Relaxed structures: Nb7Ru

A uniaxial stress strained Nb7Ru along [001]. Positive strain is tensile. The atoms and the rest of the lattice relaxed, so that the only stress is the imposed one.

Nb7Ru (Im-3m), relaxed in r2SCAN:
{"group": "Im-3m", "cell": {"a": 6.511}, "sites": [["Nb", "6b", 0, 0, 0.5], ["Nb", "8c", 0.25, 0.25, 0.25], ["Ru", "2a", 0, 0, 0]]}

Nb7Ru (Im-3m), relaxed in r2SCAN+SOC:
{"group": "Im-3m", "cell": {"a": 6.513}, "sites": [["Nb", "6b", 0, 0, 0.5], ["Nb", "8c", 0.25, 0.25, 0.25], ["Ru", "2a", 0, 0, 0]]}

Nb7Ru (Im-3m), +1.5% uniaxial strain along [001], relaxed in r2SCAN:
{"group": "I4/mmm", "cell": {"a": 6.481, "c": 6.609}, "sites": [["Nb", "2b", 0, 0, 0.5], ["Nb", "4c", 0, 0.5, 0], ["Nb", "8f", 0.25, 0.25, 0.25], ["Ru", "2a", 0, 0, 0]]}

Nb7Ru (Im-3m), +1.5% uniaxial strain along [001], relaxed in PBEsol:
{"group": "I4/mmm", "cell": {"a": 6.428, "c": 6.554}, "sites": [["Nb", "2b", 0, 0, 0.5], ["Nb", "4c", 0, 0.5, 0], ["Nb", "8f", 0.25, 0.25, 0.25], ["Ru", "2a", 0, 0, 0]]}

Nb7Ru (Im-3m), +1.5% uniaxial strain along [001], relaxed in r2SCAN+SOC:
{"group": "I4/mmm", "cell": {"a": 6.482, "c": 6.61}, "sites": [["Nb", "2b", 0, 0, 0.5], ["Nb", "4c", 0, 0.5, 0], ["Nb", "8f", 0.25, 0.25, 0.25], ["Ru", "2a", 0, 0, 0]]}

Nb7Ru (Im-3m), +1.5% uniaxial strain along [001], relaxed in HISS:
{"group": "I4/mmm", "cell": {"a": 6.457, "c": 6.587}, "sites": [["Nb", "2b", 0, 0, 0.5], ["Nb", "4c", 0, 0.5, 0], ["Nb", "8f", 0.25, 0.25, 0.25], ["Ru", "2a", 0, 0, 0]]}

Nb7Ru (Im-3m), +1.5% uniaxial strain along [001], relaxed in HSE06:
{"group": "I4/mmm", "cell": {"a": 6.456, "c": 6.585}, "sites": [["Nb", "2b", 0, 0, 0.5], ["Nb", "4c", 0, 0.5, 0], ["Nb", "8f", 0.25, 0.25, 0.25], ["Ru", "2a", 0, 0, 0]]}

Nb7Ru (Im-3m), +3% uniaxial strain along [001], relaxed in r2SCAN:
{"group": "I4/mmm", "cell": {"a": 6.454, "c": 6.707}, "sites": [["Nb", "2b", 0, 0, 0.5], ["Nb", "4c", 0, 0.5, 0], ["Nb", "8f", 0.25, 0.25, 0.25], ["Ru", "2a", 0, 0, 0]]}

Nb7Ru (Im-3m), +3% uniaxial strain along [001], relaxed in PBEsol:
{"group": "I4/mmm", "cell": {"a": 6.401, "c": 6.65}, "sites": [["Nb", "2b", 0, 0, 0.5], ["Nb", "4c", 0, 0.5, 0], ["Nb", "8f", 0.25, 0.25, 0.25], ["Ru", "2a", 0, 0, 0]]}

Nb7Ru (Im-3m), +3% uniaxial strain along [001], relaxed in r2SCAN+SOC:
{"group": "I4/mmm", "cell": {"a": 6.455, "c": 6.708}, "sites": [["Nb", "2b", 0, 0, 0.5], ["Nb", "4c", 0, 0.5, 0], ["Nb", "8f", 0.25, 0.25, 0.25], ["Ru", "2a", 0, 0, 0]]}

Nb7Ru (Im-3m), +3% uniaxial strain along [001], relaxed in HISS:
{"group": "I4/mmm", "cell": {"a": 6.43, "c": 6.685}, "sites": [["Nb", "2b", 0, 0, 0.5], ["Nb", "4c", 0, 0.5, 0], ["Nb", "8f", 0.25, 0.25, 0.25], ["Ru", "2a", 0, 0, 0]]}

Nb7Ru (Im-3m), +3% uniaxial strain along [001], relaxed in HSE06:
{"group": "I4/mmm", "cell": {"a": 6.43, "c": 6.683}, "sites": [["Nb", "2b", 0, 0, 0.5], ["Nb", "4c", 0, 0.5, 0], ["Nb", "8f", 0.25, 0.25, 0.25], ["Ru", "2a", 0, 0, 0]]}

Nb7Ru (Im-3m), +4.5% uniaxial strain along [001], relaxed in r2SCAN:
{"group": "I4/mmm", "cell": {"a": 6.429, "c": 6.805}, "sites": [["Nb", "2b", 0, 0, 0.5], ["Nb", "4c", 0, 0.5, 0], ["Nb", "8f", 0.25, 0.25, 0.25], ["Ru", "2a", 0, 0, 0]]}

Nb7Ru (Im-3m), +4.5% uniaxial strain along [001], relaxed in PBEsol:
{"group": "I4/mmm", "cell": {"a": 6.376, "c": 6.747}, "sites": [["Nb", "2b", 0, 0, 0.5], ["Nb", "4c", 0, 0.5, 0], ["Nb", "8f", 0.25, 0.25, 0.25], ["Ru", "2a", 0, 0, 0]]}

Nb7Ru (Im-3m), +4.5% uniaxial strain along [001], relaxed in r2SCAN+SOC:
{"group": "I4/mmm", "cell": {"a": 6.431, "c": 6.806}, "sites": [["Nb", "2b", 0, 0, 0.5], ["Nb", "4c", 0, 0.5, 0], ["Nb", "8f", 0.25, 0.25, 0.25], ["Ru", "2a", 0, 0, 0]]}

Nb7Ru (Im-3m), +4.5% uniaxial strain along [001], relaxed in HISS:
{"group": "I4/mmm", "cell": {"a": 6.406, "c": 6.782}, "sites": [["Nb", "2b", 0, 0, 0.5], ["Nb", "4c", 0, 0.5, 0], ["Nb", "8f", 0.25, 0.25, 0.25], ["Ru", "2a", 0, 0, 0]]}

Nb7Ru (Im-3m), +4.5% uniaxial strain along [001], relaxed in HSE06:
{"group": "I4/mmm", "cell": {"a": 6.406, "c": 6.78}, "sites": [["Nb", "2b", 0, 0, 0.5], ["Nb", "4c", 0, 0.5, 0], ["Nb", "8f", 0.25, 0.25, 0.25], ["Ru", "2a", 0, 0, 0]]}

Nb7Ru (Im-3m), +4.5% uniaxial strain along [001], other dimensions held, relaxed in r2SCAN:
{"group": "I4/mmm", "cell": {"a": 6.512, "c": 6.805}, "sites": [["Nb", "2b", 0, 0, 0.5], ["Nb", "4c", 0, 0.5, 0], ["Nb", "8f", 0.25, 0.25, 0.25], ["Ru", "2a", 0, 0, 0]]}

Nb7Ru (Im-3m), +4.5% uniaxial strain along [001], other dimensions held, relaxed in PBEsol:
{"group": "I4/mmm", "cell": {"a": 6.457, "c": 6.747}, "sites": [["Nb", "2b", 0, 0, 0.5], ["Nb", "4c", 0, 0.5, 0], ["Nb", "8f", 0.25, 0.25, 0.25], ["Ru", "2a", 0, 0, 0]]}

Nb7Ru (Im-3m), +4.5% uniaxial strain along [001], other dimensions held, relaxed in r2SCAN+SOC:
{"group": "I4/mmm", "cell": {"a": 6.513, "c": 6.806}, "sites": [["Nb", "2b", 0, 0, 0.5], ["Nb", "4c", 0, 0.5, 0], ["Nb", "8f", 0.25, 0.25, 0.25], ["Ru", "2a", 0, 0, 0]]}

Nb7Ru (Im-3m), +4.5% uniaxial strain along [001], other dimensions held, relaxed in HISS:
{"group": "I4/mmm", "cell": {"a": 6.49, "c": 6.782}, "sites": [["Nb", "2b", 0, 0, 0.5], ["Nb", "4c", 0, 0.5, 0], ["Nb", "8f", 0.25, 0.25, 0.25], ["Ru", "2a", 0, 0, 0]]}

Nb7Ru (Im-3m), +4.5% uniaxial strain along [001], other dimensions held, relaxed in HSE06:
{"group": "I4/mmm", "cell": {"a": 6.488, "c": 6.78}, "sites": [["Nb", "2b", 0, 0, 0.5], ["Nb", "4c", 0, 0.5, 0], ["Nb", "8f", 0.25, 0.25, 0.25], ["Ru", "2a", 0, 0, 0]]}
